Relaxed structures from a DFT study of Mg on W's site at the 1/2⟨111⟩ edge dislocation in W (Im-3m)

They can include metastable forms and reference structures, such as a clean host or a free molecule. Learned potentials proposed many of the starting structures, and made any amorphous part.

The defect in the dipole's cell (MgW608), relaxed in PBEsol with the first 429 atoms held:
609
Lattice="39.8148 0 0 0.4843 31.2347 -2.5757 0 0 7.7272" pbc="T T T"
W 0.711 15.689 -1.291
W 3.355 15.82 -1.294
W 16.659 15.759 -1.286
W 6.01 15.929 -1.294
W 14.012 15.882 -1.284
W 8.679 15.984 -1.291
W 11.351 15.967 -1.287
W 27.293 19.743 -1.307
W 29.903 19.706 -1.28
W 32.508 19.807 -1.268
W 24.691 19.888 -1.308
W 22.074 20.048 -1.298
W 35.114 19.969 -1.275
W 37.748 20.111 -1.284
W 0.592 20.234 -1.29
W 19.429 20.182 -1.291
W 3.272 20.339 -1.292
W 16.762 20.297 -1.286
W 5.967 20.417 -1.292
W 11.377 20.444 -1.288
W 14.076 20.389 -1.286
W 8.672 20.455 -1.29
W 28.317 24.322 -1.302
W 25.301 24.433 -1.316
W 34.634 24.493 -1.264
W 22.467 24.559 -1.307
W 37.432 24.606 -1.277
W 0.388 24.712 -1.285
W 19.688 24.675 -1.297
W 3.152 24.807 -1.289
W 16.925 24.777 -1.291
W 5.909 24.88 -1.291
W 8.663 24.918 -1.29
W 11.415 24.911 -1.289
W 14.168 24.861 -1.289
W 28.538 28.661 -1.29
W 31.413 28.692 -1.287
W 25.661 28.755 -1.287
W 34.294 28.822 -1.287
W 22.781 28.905 -1.29
W 19.92 29.047 -1.291
W 37.164 28.962 -1.287
W 40.011 29.091 -1.287
W 3.028 29.21 -1.289
W 17.08 29.177 -1.29
W 5.849 29.31 -1.29
W 14.257 29.289 -1.29
W 8.653 29.368 -1.291
W 11.45 29.361 -1.29
W 31.744 24.36 -1.244
W 5.374 9.097 -0.057
W 7.901 9.272 -0.063
W 26.541 22.045 -0.076
W 0.574 0.068 -0.001
W 17.627 0.074 -0.002
W 3.426 0.197 -0.001
W 14.772 0.211 -0.003
W 6.273 0.311 -0.003
W 11.928 0.324 0
W 9.102 0.365 -0.002
W 37.372 4.295 -0.003
W 0.37 4.408 -0.006
W 3.21 4.536 -0.01
W 14.991 4.553 0.006
W 6.105 4.687 -0.01
W 12.079 4.715 -0.001
W 9.093 4.819 0
W 37.193 8.722 -0.002
W 39.901 8.827 -0.008
W 2.76 8.949 -0.023
W 10.375 9.293 0.041
W 37.052 13.234 0.002
W 39.701 13.363 0
W 2.523 13.502 -0.004
W 5.157 13.643 -0.005
W 7.801 13.742 -0.004
W 13.098 13.666 0.002
W 10.452 13.753 0
W 34.318 17.644 0.003
W 36.952 17.787 0.001
W 18.472 17.949 0.001
W 39.592 17.923 -0.003
W 2.43 18.047 -0.005
W 5.097 18.148 -0.005
W 15.82 18.071 0.002
W 7.779 18.21 -0.003
W 10.468 18.217 0
W 13.151 18.166 0.002
W 29.042 21.943 -0.008
W 23.981 22.227 -0.038
W 34.084 22.199 0.041
W 36.724 22.337 0.015
W 21.334 22.366 -0.014
W 18.644 22.481 -0.005
W 39.41 22.452 0.003
W 2.308 22.552 -0.002
W 5.031 22.632 -0.004
W 15.933 22.578 -0.001
W 7.758 22.681 -0.003
W 10.486 22.687 -0.001
W 13.212 22.651 0
W 27.516 26.477 0.012
W 30.499 26.459 -0.01
W 24.566 26.638 -0.007
W 33.462 26.607 0.008
W 21.699 26.785 -0.009
W 36.336 26.751 0.008
W 18.875 26.91 -0.005
W 39.164 26.873 0.003
W 2.158 26.983 0
W 16.072 27.02 -0.002
W 4.952 27.076 -0.002
W 7.733 27.134 -0.003
W 10.508 27.145 -0.002
W 13.285 27.104 -0.001
W 33.269 30.965 0
W 36.119 31.087 -0.002
W 38.972 31.217 -0.001
W 12.895 9.13 0.063
W 31.534 22.019 0.076
W 7.845 6.914 1.249
W 36.509 2.071 1.286
W 39.346 2.193 1.285
W 2.385 2.325 1.284
W 13.895 2.44 1.286
W 5.261 2.468 1.286
W 8.141 2.579 1.282
W 11.014 2.568 1.288
W 36.365 6.465 1.286
W 39.13 6.564 1.281
W 2.091 6.674 1.271
W 4.908 6.789 1.259
W 14.248 6.765 1.31
W 11.331 6.902 1.325
W 36.219 10.936 1.29
W 38.894 11.047 1.287
W 1.731 11.175 1.279
W 4.355 11.326 1.27
W 14.775 11.3 1.302
W 6.958 11.479 1.267
W 9.565 11.543 1.288
W 12.173 11.461 1.306
W 36.124 15.464 1.291
W 38.766 15.598 1.287
W 1.592 15.734 1.284
W 14.896 15.844 1.292
W 4.239 15.86 1.281
W 12.24 15.945 1.29
W 6.899 15.955 1.283
W 9.57 15.986 1.287
W 28.16 19.714 1.275
W 30.771 19.728 1.302
W 25.556 19.831 1.266
W 33.374 19.86 1.307
W 22.949 19.998 1.275
W 35.988 20.02 1.298
W 20.313 20.139 1.283
W 38.631 20.154 1.289
W 1.483 20.271 1.284
W 17.653 20.261 1.288
W 4.169 20.369 1.283
W 6.868 20.435 1.285
W 12.278 20.431 1.289
W 14.973 20.361 1.29
W 9.574 20.457 1.287
W 29.625 24.324 1.299
W 26.275 24.381 1.25
W 32.724 24.407 1.321
W 23.402 24.52 1.266
W 35.573 24.531 1.308
W 20.612 24.637 1.277
W 38.357 24.643 1.295
W 1.309 24.746 1.289
W 17.845 24.745 1.283
W 4.072 24.835 1.286
W 15.086 24.836 1.286
W 6.828 24.898 1.285
W 9.58 24.921 1.286
W 12.332 24.899 1.287
W 26.622 28.713 1.289
W 29.496 28.659 1.29
W 32.372 28.73 1.287
W 23.739 28.855 1.287
W 35.253 28.87 1.289
W 20.871 29.001 1.285
W 38.115 29.006 1.289
W 1.141 29.131 1.288
W 18.025 29.135 1.285
W 3.97 29.246 1.286
W 6.786 29.336 1.285
W 12.383 29.343 1.285
W 15.196 29.255 1.286
W 9.586 29.374 1.285
W 3.644 8.994 2.544
W 6.228 9.16 2.504
W 8.746 9.3 2.54
W 27.375 21.99 2.507
W 24.843 22.174 2.525
W 18.579 0.028 2.575
W 1.525 0.112 2.575
W 4.377 0.238 2.574
W 15.724 0.166 2.573
W 7.218 0.338 2.571
W 12.874 0.291 2.574
W 10.042 0.362 2.574
W 35.505 4.226 2.575
W 38.308 4.331 2.572
W 1.313 4.449 2.568
W 4.167 4.583 2.566
W 7.089 4.737 2.574
W 13.058 4.661 2.581
W 10.076 4.81 2.566
W 38.098 8.755 2.572
W 0.982 8.865 2.564
W 13.754 9.07 2.625
W 11.222 9.255 2.642
W 37.936 13.276 2.577
W 0.766 13.408 2.574
W 3.401 13.55 2.571
W 13.976 13.623 2.578
W 6.037 13.683 2.571
W 11.336 13.732 2.577
W 8.685 13.758 2.573
W 32.56 17.559 2.578
W 35.196 17.692 2.578
W 37.831 17.834 2.575
W 19.353 17.905 2.576
W 0.66 17.966 2.572
W 16.705 18.033 2.577
W 3.317 18.084 2.57
W 14.043 18.138 2.578
W 5.99 18.174 2.571
W 8.675 18.219 2.573
W 11.364 18.205 2.576
W 29.852 21.943 2.608
W 32.369 22.081 2.645
W 34.953 22.248 2.605
W 22.222 22.323 2.556
W 19.544 22.444 2.569
W 37.614 22.377 2.585
W 0.498 22.487 2.577
W 16.838 22.548 2.574
W 3.215 22.581 2.572
W 14.12 22.63 2.576
W 5.939 22.653 2.572
W 8.667 22.688 2.573
W 11.395 22.68 2.575
W 28.518 26.434 2.583
W 31.505 26.505 2.575
W 25.536 26.583 2.568
W 22.649 26.739 2.566
W 34.427 26.659 2.583
W 37.282 26.793 2.581
W 19.814 26.871 2.57
W 40.102 26.911 2.577
W 3.09 27.016 2.574
W 17.005 26.986 2.572
W 5.88 27.1 2.573
W 8.658 27.144 2.573
W 11.433 27.137 2.574
W 14.212 27.08 2.574
W 34.218 31.004 2.575
W 37.07 31.13 2.574
W 3.022 6.712 3.841
W 5.87 6.835 3.829
W 5.223 11.382 3.842
W 7.826 11.514 3.846
W 26.424 19.783 3.842
W 23.821 19.945 3.847
W 27.263 24.342 3.824
W 24.346 24.479 3.839
W 21.538 24.598 3.849
W 34.625 1.996 3.863
W 37.454 2.111 3.861
W 0.48 2.236 3.86
W 3.342 2.372 3.86
W 14.856 2.39 3.862
W 6.223 2.512 3.862
W 11.973 2.532 3.86
W 9.099 2.584 3.859
W 37.286 6.497 3.86
W 0.238 6.599 3.854
W 8.96 6.919 3.85
W 12.319 6.864 3.899
W 37.113 10.971 3.865
W 39.78 11.088 3.86
W 2.609 11.222 3.852
W 13.041 11.413 3.883
W 10.437 11.53 3.874
W 34.358 15.382 3.868
W 37.005 15.508 3.865
W 39.646 15.643 3.862
W 2.473 15.778 3.858
W 15.778 15.802 3.867
W 5.124 15.897 3.857
W 13.127 15.916 3.867
W 7.788 15.974 3.86
W 10.46 15.981 3.864
W 29.031 19.7 3.86
W 31.639 19.763 3.882
W 34.242 19.916 3.879
W 21.195 20.095 3.856
W 36.866 20.067 3.87
W 18.542 20.222 3.863
W 39.518 20.195 3.863
W 2.377 20.306 3.859
W 15.868 20.331 3.865
W 5.068 20.395 3.859
W 7.77 20.447 3.861
W 13.178 20.412 3.865
W 10.476 20.453 3.863
W 30.748 24.329 3.899
W 33.686 24.453 3.89
W 36.505 24.568 3.879
W 18.767 24.71 3.857
W 39.28 24.678 3.868
W 2.231 24.778 3.863
W 16.005 24.808 3.861
W 4.99 24.859 3.861
W 7.746 24.911 3.861
W 10.498 24.919 3.862
W 13.25 24.882 3.862
W 27.58 28.676 3.862
W 30.454 28.664 3.868
W 24.7 28.804 3.863
W 33.333 28.774 3.864
W 36.209 28.917 3.865
W 21.824 28.954 3.861
W 39.063 29.049 3.864
W 18.971 29.092 3.86
W 2.086 29.171 3.863
W 16.137 29.217 3.861
W 4.91 29.28 3.861
W 13.319 29.319 3.861
W 7.72 29.356 3.861
W 10.518 29.371 3.861
W 16.676 0.12 5.149
W 5.325 0.277 5.149
W 13.822 0.253 5.149
W 8.161 0.356 5.148
W 36.438 4.259 5.149
W 39.246 4.369 5.146
W 2.259 4.491 5.142
W 5.133 4.634 5.141
W 11.078 4.768 5.137
W 39.001 8.79 5.146
W 1.873 8.905 5.135
W 4.513 9.043 5.108
W 7.064 9.223 5.073
W 1.645 13.455 5.149
W 4.278 13.598 5.146
W 6.918 13.717 5.147
W 38.711 17.879 5.149
W 1.544 18.008 5.147
W 4.206 18.118 5.146
W 6.884 18.195 5.147
W 28.222 21.951 5.107
W 25.703 22.115 5.086
W 23.107 22.277 5.124
W 20.442 22.406 5.141
W 17.742 22.515 5.148
W 4.122 22.608 5.147
W 6.848 22.669 5.148
W 29.501 26.424 5.149
W 23.604 26.691 5.143
W 20.755 26.829 5.144
W 17.939 26.949 5.147
W 6.806 27.119 5.148
W 9.583 27.148 5.149
W 15.141 27.052 5.149
W 39.438 0.025 5.15
W 2.475 0.155 5.151
W 10.984 0.347 5.151
W 14.028 4.606 5.156
W 8.095 4.783 5.159
W 12.057 9.2 5.225
W 9.556 9.3 5.156
W 36.167 13.195 5.154
W 38.819 13.319 5.152
W 14.854 13.577 5.154
W 12.218 13.703 5.154
W 9.568 13.762 5.15
W 33.439 17.599 5.154
W 36.074 17.739 5.153
W 17.589 17.992 5.153
W 14.932 18.106 5.154
W 9.572 18.221 5.15
W 12.259 18.189 5.153
W 30.696 21.97 5.212
W 33.223 22.145 5.207
W 35.836 22.293 5.172
W 38.511 22.415 5.157
W 1.403 22.52 5.151
W 15.027 22.606 5.151
W 9.577 22.69 5.15
W 12.304 22.668 5.151
W 26.515 26.529 5.15
W 32.489 26.555 5.159
W 35.384 26.706 5.16
W 38.225 26.834 5.155
W 1.223 26.947 5.152
W 4.022 27.047 5.15
W 12.358 27.123 5.15
W 32.322 30.931 5.152
W 35.168 31.045 5.15
W 38.021 31.173 5.15
W 35.567 2.032 6.438
W 38.399 2.151 6.436
W 1.431 2.28 6.436
W 15.814 2.339 6.439
W 4.301 2.42 6.437
W 12.933 2.49 6.436
W 7.182 2.55 6.436
W 10.057 2.582 6.439
W 38.208 6.53 6.435
W 1.163 6.636 6.426
W 3.961 6.749 6.413
W 6.849 6.882 6.393
W 38.005 11.008 6.439
W 0.849 11.131 6.433
W 3.483 11.273 6.424
W 6.089 11.435 6.417
W 8.694 11.537 6.429
W 35.241 15.422 6.443
W 37.886 15.553 6.44
W 13.293 6.811 6.466
W 10.273 6.922 6.451
W 13.906 11.357 6.457
W 11.304 11.501 6.455
W 19.298 15.622 -1.288
W 26.244 4.117 0.004
W 29.008 4.099 0
W 31.79 4.122 0.002
W 23.455 4.193 0.001
W 34.573 4.195 -0.001
W 20.658 4.295 0.001
W 17.84 4.415 0.005
W 23.587 8.639 -0.025
W 26.311 8.574 0.03
W 29.019 8.553 0.007
W 31.747 8.574 -0.001
W 34.473 8.634 0.003
W 20.853 8.729 0.008
W 18.156 8.838 0.005
W 15.489 8.968 0.027
W 29.019 13.019 0
W 31.713 13.049 0.003
W 23.665 13.136 -0.006
W 26.342 13.058 0
W 34.389 13.124 0.003
W 21.007 13.251 -0.005
W 18.364 13.384 -0.002
W 15.731 13.528 0.002
W 26.378 17.541 -0.005
W 29.028 17.481 -0.001
W 31.679 17.526 0.003
W 23.743 17.667 -0.004
W 21.11 17.814 -0.002
W 27.611 30.896 -0.002
W 30.436 30.885 0.002
W 24.774 30.991 0.001
W 21.92 31.124 0
W 25.276 1.928 1.288
W 28.08 1.869 1.288
W 30.876 1.887 1.287
W 22.456 2.024 1.289
W 33.685 1.962 1.288
W 19.623 2.153 1.29
W 16.77 2.29 1.288
W 28.107 6.322 1.284
W 30.851 6.332 1.288
W 22.584 6.434 1.293
W 25.347 6.358 1.288
W 33.605 6.383 1.288
W 19.829 6.533 1.293
W 17.059 6.646 1.301
W 25.418 10.835 1.283
W 28.126 10.793 1.282
W 30.826 10.796 1.288
W 33.528 10.847 1.29
W 22.722 10.917 1.288
W 20.054 11.021 1.287
W 17.402 11.149 1.293
W 25.47 15.325 1.282
W 28.138 15.265 1.285
W 30.808 15.269 1.289
W 33.473 15.346 1.292
W 22.817 15.444 1.282
W 20.177 15.576 1.286
W 17.539 15.714 1.289
W 24.459 8.615 2.543
W 27.163 4.108 2.576
W 29.937 4.099 2.577
W 32.716 4.143 2.577
W 24.379 4.161 2.572
W 21.597 4.262 2.577
W 18.78 4.372 2.578
W 15.947 4.505 2.583
W 27.183 8.563 2.597
W 29.93 8.556 2.569
W 32.655 8.59 2.58
W 21.759 8.696 2.569
W 35.382 8.661 2.576
W 19.053 8.8 2.583
W 16.376 8.921 2.592
W 27.231 13.037 2.573
W 29.92 13.024 2.578
W 24.548 13.109 2.567
W 32.606 13.068 2.578
W 21.894 13.208 2.571
W 35.279 13.158 2.579
W 19.243 13.34 2.572
W 16.608 13.479 2.577
W 27.261 17.511 2.572
W 29.913 17.486 2.577
W 24.621 17.621 2.571
W 21.989 17.765 2.573
W 28.553 30.881 2.576
W 31.377 30.905 2.579
W 25.721 30.952 2.576
W 22.871 31.078 2.577
W 20.017 31.217 2.575
W 26.278 6.312 3.844
W 26.328 10.844 3.841
W 26.212 1.903 3.864
W 29.008 1.87 3.863
W 31.81 1.906 3.863
W 23.399 1.989 3.865
W 20.568 2.109 3.865
W 17.724 2.243 3.865
W 29.019 6.322 3.862
W 31.767 6.346 3.865
W 23.528 6.43 3.876
W 34.525 6.407 3.863
W 20.746 6.494 3.864
W 17.985 6.609 3.874
W 15.192 6.724 3.884
W 29.023 10.787 3.86
W 31.726 10.807 3.865
W 23.637 10.863 3.869
W 34.427 10.874 3.866
W 20.942 10.99 3.859
W 18.284 11.103 3.868
W 15.648 11.247 3.875
W 26.356 15.297 3.859
W 29.025 15.255 3.861
W 31.698 15.288 3.866
W 23.699 15.401 3.857
W 21.056 15.532 3.861
W 18.418 15.668 3.864
W 22.52 4.221 5.148
W 22.625 8.668 5.148
W 25.444 13.082 5.146
W 22.774 13.179 5.143
W 20.125 13.295 5.148
W 28.144 17.49 5.149
W 25.499 17.578 5.147
W 22.866 17.716 5.147
W 26.666 30.919 5.15
W 25.312 4.135 5.152
W 28.093 4.094 5.156
W 30.862 4.109 5.153
W 33.643 4.167 5.151
W 19.721 4.334 5.154
W 16.896 4.459 5.159
Mg 25.385 8.589 5.151
W 28.15 8.556 5.153
W 30.836 8.562 5.154
W 33.568 8.611 5.152
W 36.286 8.691 5.152
W 19.954 8.762 5.153
W 17.26 8.878 5.165
W 14.617 9.017 5.187
W 28.13 13.031 5.154
W 30.816 13.032 5.154
W 33.498 13.094 5.154
W 17.486 13.431 5.151
W 30.795 17.499 5.153
W 20.233 17.859 5.151
W 29.493 30.877 5.152
W 23.823 31.033 5.153
W 20.966 31.169 5.151
W 27.146 1.882 6.44
W 29.944 1.874 6.44
W 32.747 1.932 6.439
W 24.339 1.958 6.44
W 21.517 2.069 6.441
W 18.675 2.197 6.441
W 29.938 6.319 6.442
W 27.167 6.352 6.429
W 32.686 6.364 6.439
W 35.445 6.434 6.439
W 21.669 6.467 6.444
W 18.909 6.57 6.446
W 27.202 10.778 6.426
W 29.926 10.795 6.442
W 32.628 10.824 6.44
W 21.833 10.948 6.438
W 35.324 10.904 6.442
W 19.168 11.061 6.439
W 16.522 11.196 6.448
W 27.246 15.277 6.436
W 29.918 15.259 6.439
W 32.586 15.314 6.443
W 24.584 15.361 6.434
W 21.938 15.484 6.436
W 24.416 6.351 6.46
W 16.127 6.685 6.456
W 24.508 10.887 6.453

The defect in the perfect supercell (MgW215), relaxed in PBEsol with the first 40 atoms held:
216
Lattice="21.8559 0 0 10.9279 20.0759 3.8636 0 0 7.7272" pbc="T T T"
W 13.66 0 0
W 14.571 0 2.576
W 14.571 8.923 2.576
W 9.107 13.384 2.576
W 11.839 13.384 2.576
W 14.571 13.384 2.576
W 17.303 13.384 2.576
W 13.66 2.231 3.864
W 13.66 6.692 3.864
W 13.66 11.153 3.864
W 21.856 15.615 3.864
W 24.588 15.615 3.864
W 27.32 15.615 3.864
W 12.749 0 5.152
W 12.749 8.923 5.152
W 10.017 13.384 5.152
W 12.749 13.384 5.152
W 15.481 13.384 5.152
W 18.213 13.384 5.152
W 23.677 17.845 5.152
W 26.409 17.845 5.152
W 11.839 11.153 6.439
W 14.571 11.153 6.439
W 20.035 15.615 6.439
W 22.767 15.615 6.439
W 25.499 15.615 6.439
W 28.231 15.615 6.439
W 13.66 8.923 7.727
W 10.928 13.384 7.727
W 13.66 13.384 7.727
W 16.392 13.384 7.727
W 24.588 17.845 7.727
W 12.749 11.153 9.015
W 15.481 11.153 9.015
W 20.945 15.615 9.015
W 23.677 15.615 9.015
W 26.409 15.615 9.015
W 29.141 15.615 9.015
W 22.767 17.845 10.303
W 25.499 17.845 10.303
W 8.195 0 0.001
W 10.928 0 0.001
W 16.393 0.001 0
W 19.125 0.002 0
W 1.809 2.195 1.311
W 7.289 2.223 1.292
W 10.016 2.232 1.287
W 12.75 2.231 1.289
W 15.48 2.231 1.288
W 18.216 2.233 1.288
W 20.945 2.232 1.291
W 4.537 2.251 1.28
W 7.29 6.697 1.292
W 10.017 6.69 1.287
W 12.75 6.692 1.289
W 15.48 6.692 1.288
W 18.215 6.692 1.288
W 20.944 6.692 1.29
W 23.665 6.724 1.307
W 0.912 0.001 2.576
W 6.371 0.003 2.579
W 9.108 -0.002 2.578
W 11.839 0 2.576
W 17.303 0.001 2.576
W 20.035 0.001 2.575
W 3.662 4.461 2.611
W 6.375 4.461 2.583
W 9.107 4.461 2.575
W 11.839 4.461 2.577
W 14.57 4.462 2.577
W 17.304 4.461 2.573
W 20.033 4.463 2.583
W 22.785 4.461 2.554
W 6.371 8.92 2.577
W 9.107 8.923 2.578
W 11.839 8.922 2.576
W 17.302 8.923 2.576
W 20.035 8.924 2.574
W 22.767 8.922 2.574
W 25.504 8.926 2.579
W 22.767 13.384 2.576
W 28.231 13.383 2.576
W 2.732 2.227 3.866
W 5.472 2.227 3.862
W 8.196 2.231 3.865
W 10.928 2.231 3.865
W 16.392 2.232 3.864
W 19.125 2.232 3.865
W 21.849 2.227 3.871
W 5.472 6.696 3.859
W 8.196 6.691 3.864
W 10.928 6.691 3.864
W 16.392 6.692 3.864
W 19.124 6.692 3.864
W 21.849 6.696 3.867
W 24.589 6.696 3.864
W 8.196 11.153 3.864
W 10.929 11.153 3.864
W 16.391 11.154 3.864
W 19.124 11.154 3.864
W 21.853 11.158 3.865
W 24.588 11.15 3.863
W 27.322 11.157 3.863
W 10.929 15.615 3.864
W 13.66 15.614 3.864
W 16.392 15.615 3.865
W 19.123 15.615 3.865
W 30.052 15.615 3.863
W 13.66 20.071 3.866
W 16.396 20.072 3.87
W 7.287 4.46 5.146
W 20.946 4.462 5.146
W 23.659 4.462 5.119
W 20.95 8.92 5.15
W 23.67 8.926 5.147
W 4.553 0.002 5.155
W 7.285 -0.001 5.155
W 10.018 0 5.152
W 15.481 0.001 5.152
W 18.213 0 5.151
W 20.949 0.003 5.152
W 4.536 4.462 5.176
W 10.017 4.462 5.155
W 12.75 4.461 5.151
W 15.482 4.462 5.151
W 18.214 4.462 5.154
W 7.285 8.922 5.154
W 10.017 8.922 5.152
W 15.482 8.922 5.152
W 18.213 8.925 5.15
W 26.409 8.922 5.153
W 7.286 13.385 5.152
W 20.945 13.384 5.151
W 23.679 13.386 5.152
W 26.409 13.385 5.151
W 10.018 17.846 5.154
W 12.75 17.848 5.154
W 15.482 17.845 5.152
W 18.216 17.845 5.152
W 20.946 17.845 5.152
W 29.141 17.845 5.152
W 3.656 2.199 6.422
W 6.377 2.231 6.439
W 9.106 2.231 6.44
W 11.84 2.231 6.44
W 14.57 2.231 6.439
W 17.303 2.233 6.441
W 20.031 2.226 6.437
W 6.375 6.691 6.439
W 9.105 6.69 6.44
W 11.84 6.692 6.44
W 14.57 6.692 6.439
W 17.304 6.691 6.441
W 20.032 6.7 6.437
W 22.783 6.673 6.449
W 25.512 6.728 6.419
W 6.374 11.153 6.438
W 9.107 11.153 6.439
W 17.302 11.154 6.44
W 20.032 11.154 6.44
W 22.766 11.155 6.44
W 25.498 11.151 6.438
W 9.106 15.614 6.439
W 11.839 15.614 6.441
W 14.569 15.613 6.44
W 17.303 15.615 6.441
W 14.578 20.073 6.446
W 22.784 2.252 6.452
Mg 2.732 4.462 7.729
W 5.507 4.459 7.732
W 8.194 4.46 7.73
W 10.931 4.461 7.727
W 13.66 4.462 7.728
W 16.39 4.462 7.728
W 19.126 4.463 7.726
W 21.814 4.464 7.725
W 5.469 8.927 7.733
W 8.195 8.921 7.729
W 10.928 8.922 7.728
W 16.392 8.923 7.727
W 19.125 8.923 7.727
W 21.853 8.927 7.722
W 24.588 8.928 7.727
W 8.196 13.384 7.728
W 19.125 13.384 7.726
W 21.856 13.384 7.727
W 24.588 13.385 7.727
W 27.319 13.384 7.727
W 10.927 17.842 7.729
W 13.661 17.849 7.729
W 16.395 17.841 7.727
W 19.124 17.845 7.728
W 21.857 17.845 7.728
W 27.319 17.846 7.727
W 30.052 17.846 7.728
W 4.537 6.672 9.005
W 7.287 11.154 9.015
W 10.018 11.153 9.016
W 18.213 11.154 9.016
W 20.946 11.153 9.016
W 23.678 11.152 9.015
W 26.41 11.154 9.015
W 10.017 15.616 9.015
W 12.75 15.614 9.017
W 15.481 15.615 9.016
W 18.214 15.613 9.017
W 12.744 20.073 9.013
W 20.034 13.386 10.302
W 25.498 13.385 10.302
W 11.838 17.845 10.305
W 14.571 17.847 10.304
W 17.302 17.846 10.303
W 20.035 17.845 10.303
W 28.23 17.846 10.303
W 30.961 17.845 10.304
W 10.924 20.072 11.588
